Relaxed structures: P63/mmc BN(0001) on I41/a SrAu2O4(112)

11 cells of BN(0001) on 1 of SrAu2O4(112), with [5-4-10] along [11-1]; the film is strained by +2.7% and −4.3% in the plane and +0.3% along its normal. The learned potential PET-MAD placed the film on the substrate, for up to three pairs of terminations. DFT then relaxed up to 6 Å on each side of the interface, with the rest of the substrate held and the rest of the film rigid, and the same atoms of each slab alone.

The interface (24 Au, 66 B, 66 N, 48 O and 12 Sr atoms), relaxed in r2SCAN+rVV10:
216
Lattice="6.7145 0 0 0 8.7336 0 0 0 51.84" pbc="T T F"
O 3.777 4.119 6.672
Au 2.612 5.666 6.982
O 4.522 0.526 7.294
O 6.043 6.73 7.52
Sr 2.648 2.082 8.096
Sr 5.796 4.288 8.16
Au 1.005 7.515 8.207
Au 4.366 7.584 8.216
O 1.689 4.522 8.299
O 0.126 1.968 8.457
O 2.679 8.35 8.966
O 4.193 5.892 9.401
O 4.532 2.78 9.783
Au 5.749 1.173 9.877
Au 2.314 5.421 9.988
O 0.119 8.263 9.997
O 0.448 4.975 10.536
O 2.073 2.492 10.809
O 4.679 0.346 11.422
Sr 2.096 0.029 11.495
Sr 5.44 6.606 11.503
Au 0.389 3.276 11.574
Au 3.75 3.277 11.553
O 2.838 6.275 11.708
O 5.427 4.071 12.328
O 0.318 1.599 12.67
O 0.702 7.134 13.119
Au 5.168 1.092 13.218
Au 1.81 5.459 13.218
O 2.918 3.783 13.318
O 3.303 0.584 13.767
O 4.908 6.846 14.109
O 0.793 4.662 14.758
Sr 1.552 2.183 14.877
Sr 4.909 4.367 14.877
Au 3.23 7.642 14.877
Au 6.588 7.642 14.877
O 5.667 1.888 14.996
O 1.553 8.438 15.645
O 3.158 5.966 15.987
O 3.542 2.767 16.436
Au 4.65 1.092 16.536
Au 1.293 5.459 16.536
O 5.758 8.15 16.635
O 6.143 4.951 17.084
O 1.033 2.479 17.427
O 3.633 0.295 18.075
Sr 1.034 0 18.194
Au 2.713 3.275 18.194
Au 6.07 3.275 18.194
Sr 4.392 6.55 18.194
O 1.793 6.255 18.314
O 4.393 4.071 18.962
O 5.998 1.599 19.304
O 6.382 7.134 19.753
Au 4.133 1.092 19.853
Au 0.776 5.459 19.853
O 1.884 3.783 19.952
O 2.268 0.584 20.401
O 3.873 6.846 20.744
O 6.435 4.747 21.375
Sr 0.507 2.202 21.474
Sr 3.879 4.362 21.501
Au 2.197 7.635 21.515
Au 5.56 7.618 21.517
O 4.649 1.83 21.659
O 0.513 8.433 22.284
O 2.161 5.978 22.663
O 2.518 2.621 23.038
Au 3.563 0.969 23.111
Au 0.293 5.444 23.188
O 4.75 8.092 23.288
O 5.107 5.037 23.678
O 0.092 2.703 24.052
O 2.379 0.195 24.645
Au 1.799 3.573 24.684
Sr 6.66 0.226 24.839
Au 5.198 3.501 24.922
Sr 3.372 6.53 24.899
O 0.932 5.471 25.121
O 3.456 4.133 25.658
Au 3.706 1.172 25.839
O 5.391 2.09 26.283
O 4.685 8.202 26.331
B 4.634 7.897 27.897
N 3.601 6.747 28.071
N 6.088 7.575 28.151
B 6.464 6.22 28.318
B 2.198 7.007 28.256
B 4.014 5.436 28.422
N 1.172 5.969 28.381
N 1.796 8.37 28.373
B 0.368 8.61 28.428
N 5.441 5.182 28.488
N 4.232 0.412 28.597
B 2.822 0.66 28.646
B 1.582 4.638 28.637
N 6.671 1.198 28.733
N 3.005 4.408 28.715
B 5.236 1.449 28.79
B 0.968 2.251 28.836
N 0.558 3.608 28.818
B 5.843 3.847 28.78
N 2.394 2.002 28.863
B 3.416 3.061 28.885
N 4.833 2.806 28.979
B 4.261 0.205 31.845
B 1.212 5.76 31.831
N 6.504 6.001 31.802
B 3.652 6.556 31.785
N 2.23 6.797 31.752
B 6.092 7.349 31.771
N 4.671 7.593 31.761
B 1.819 8.145 31.793
N 0.397 8.387 31.797
N 2.839 0.446 31.866
B 6.702 0.997 31.911
N 5.281 1.239 31.942
B 5.483 4.969 31.902
N 4.061 5.211 31.883
B 2.431 1.79 31.969
N 1.009 2.032 31.994
B 4.872 2.586 32.001
N 3.449 2.829 32.024
B 0.598 3.38 32
N 5.892 3.625 32.015
B 3.041 4.177 31.962
N 1.619 4.418 31.957
N 4.189 0.421 35.188
B 2.768 0.663 35.188
N 6.63 1.215 35.188
B 5.209 1.457 35.188
N 2.358 2.009 35.188
B 0.936 2.251 35.188
N 4.799 2.803 35.188
B 3.378 3.045 35.188
N 0.526 3.597 35.188
B 5.82 3.839 35.188
N 2.968 4.391 35.188
B 1.547 4.633 35.188
N 5.41 5.184 35.188
B 3.988 5.427 35.188
N 1.137 5.978 35.188
B 6.43 6.221 35.188
N 3.578 6.772 35.188
B 2.157 7.014 35.188
N 6.02 7.566 35.188
B 4.599 7.809 35.188
N 1.747 8.36 35.188
B 0.326 8.602 35.188
B 4.193 0.415 38.434
N 2.771 0.657 38.434
B 6.634 1.209 38.434
N 5.213 1.451 38.434
B 2.361 2.003 38.434
N 0.94 2.245 38.434
B 4.803 2.797 38.434
N 3.381 3.039 38.434
B 0.53 3.591 38.434
N 5.823 3.833 38.434
B 2.972 4.385 38.434
N 1.55 4.627 38.434
B 5.413 5.179 38.434
N 3.992 5.421 38.434
B 1.141 5.973 38.434
N 6.433 6.215 38.434
B 3.582 6.767 38.434
N 2.16 7.008 38.434
B 6.024 7.561 38.434
N 4.602 7.803 38.434
B 1.751 8.355 38.434
N 0.329 8.597 38.434
N 4.175 0.446 41.766
B 2.753 0.688 41.765
N 6.616 1.24 41.766
B 5.195 1.481 41.765
N 2.344 2.034 41.766
B 0.922 2.275 41.765
N 4.785 2.828 41.766
B 3.364 3.069 41.765
N 0.512 3.622 41.766
B 5.805 3.863 41.765
N 2.954 4.415 41.766
B 1.532 4.657 41.765
N 5.396 5.209 41.766
B 3.974 5.451 41.765
N 1.123 6.003 41.766
B 6.416 6.245 41.765
N 3.564 6.797 41.766
B 2.143 7.039 41.765
N 6.006 7.591 41.766
B 4.584 7.833 41.765
N 1.733 8.385 41.766
B 0.312 8.627 41.765
B 4.184 0.383 45.112
N 2.763 0.625 45.111
B 6.626 1.177 45.112
N 5.205 1.419 45.111
B 2.353 1.971 45.112
N 0.932 2.213 45.111
B 4.795 2.764 45.112
N 3.373 3.007 45.111
B 0.522 3.558 45.112
N 5.815 3.801 45.111
B 2.964 4.352 45.112
N 1.542 4.595 45.111
B 5.405 5.146 45.112
N 3.984 5.389 45.111
B 1.133 5.94 45.112
N 6.425 6.183 45.111
B 3.574 6.734 45.112
N 2.152 6.977 45.111
B 6.016 7.528 45.112
N 4.594 7.771 45.111
B 1.743 8.322 45.112
N 0.321 8.565 45.111

The strained slab of P63/mmc BN(0001) alone (66 B and 66 N atoms), relaxed in r2SCAN+rVV10:
132
Lattice="6.7145 0 0 0 8.7336 0 0 0 30.24" pbc="T T F"
N 4.143 0.435 6.807
B 2.721 0.678 6.81
N 6.584 1.229 6.808
B 5.163 1.472 6.813
N 2.312 2.024 6.818
B 0.89 2.265 6.824
N 4.753 2.818 6.836
B 3.332 3.059 6.84
B 2.111 7.029 6.846
N 5.974 7.581 6.834
B 4.553 7.823 6.83
N 1.701 8.375 6.817
B 0.279 8.617 6.815
N 0.48 3.611 6.854
B 5.773 3.854 6.854
N 2.922 4.405 6.868
B 1.501 4.648 6.865
N 5.363 5.2 6.872
B 3.942 5.441 6.866
N 1.091 5.994 6.867
B 6.384 6.235 6.86
N 3.532 6.787 6.852
B 4.135 0.361 10.173
N 2.714 0.603 10.171
B 6.577 1.155 10.171
N 5.156 1.396 10.17
B 2.304 1.949 10.172
N 0.882 2.191 10.171
B 4.746 2.742 10.174
N 3.324 2.985 10.174
B 0.473 3.537 10.178
N 5.766 3.779 10.178
B 2.915 4.33 10.179
N 1.493 4.572 10.182
B 5.356 5.125 10.183
N 3.935 5.366 10.184
B 1.083 5.918 10.183
N 6.376 6.16 10.183
B 3.525 6.712 10.181
N 2.103 6.954 10.181
B 5.966 7.506 10.178
N 4.544 7.748 10.178
B 1.694 8.3 10.176
N 0.272 8.542 10.174
N 4.121 0.419 13.508
B 2.7 0.662 13.508
N 6.563 1.214 13.508
B 5.142 1.456 13.508
N 2.29 2.007 13.508
B 0.869 2.25 13.508
N 4.732 2.801 13.508
B 3.311 3.044 13.508
N 0.459 3.595 13.508
B 5.752 3.838 13.508
N 2.901 4.389 13.508
B 1.479 4.631 13.508
N 5.342 5.183 13.508
B 3.921 5.426 13.508
N 1.069 5.977 13.508
B 6.363 6.219 13.508
N 3.511 6.771 13.508
B 2.09 7.013 13.508
N 5.953 7.565 13.508
B 4.531 7.807 13.508
N 1.68 8.359 13.508
B 0.258 8.601 13.508
B 4.125 0.414 16.754
N 2.704 0.656 16.755
B 6.567 1.208 16.754
N 5.145 1.45 16.755
B 2.294 2.002 16.754
N 0.872 2.244 16.755
B 4.736 2.796 16.754
N 3.314 3.038 16.755
B 0.463 3.59 16.754
N 5.755 3.832 16.755
B 2.904 4.384 16.754
N 1.483 4.625 16.755
B 5.346 5.178 16.754
N 3.924 5.42 16.755
B 1.073 5.972 16.754
N 6.366 6.213 16.755
B 3.515 6.766 16.754
N 2.093 7.007 16.755
B 5.956 7.559 16.754
N 4.535 7.801 16.755
B 1.683 8.354 16.754
N 0.262 8.595 16.755
N 4.107 0.445 20.086
B 2.686 0.686 20.086
N 6.549 1.239 20.086
B 5.127 1.48 20.086
N 2.276 2.032 20.086
B 0.855 2.274 20.086
N 4.718 2.826 20.086
B 3.296 3.068 20.086
N 0.445 3.62 20.086
B 5.738 3.862 20.086
N 2.887 4.414 20.086
B 1.465 4.656 20.086
N 5.328 5.208 20.086
B 3.907 5.45 20.086
N 1.055 6.002 20.086
B 6.348 6.244 20.086
N 3.497 6.796 20.086
B 2.075 7.038 20.086
N 5.939 7.59 20.086
B 4.517 7.832 20.086
N 1.666 8.384 20.086
B 0.244 8.626 20.086
B 4.117 0.382 23.433
N 2.696 0.624 23.431
B 6.559 1.175 23.433
N 5.137 1.418 23.431
B 2.286 1.969 23.433
N 0.864 2.212 23.431
B 4.728 2.763 23.433
N 3.306 3.006 23.431
B 0.455 3.557 23.433
N 5.747 3.8 23.431
B 2.896 4.351 23.433
N 1.475 4.594 23.431
B 5.338 5.145 23.433
N 3.916 5.388 23.431
B 1.065 5.939 23.433
N 6.358 6.182 23.431
B 3.507 6.733 23.433
N 2.085 6.976 23.431
B 5.948 7.527 23.433
N 4.527 7.77 23.431
B 1.675 8.321 23.433
N 0.254 8.563 23.431
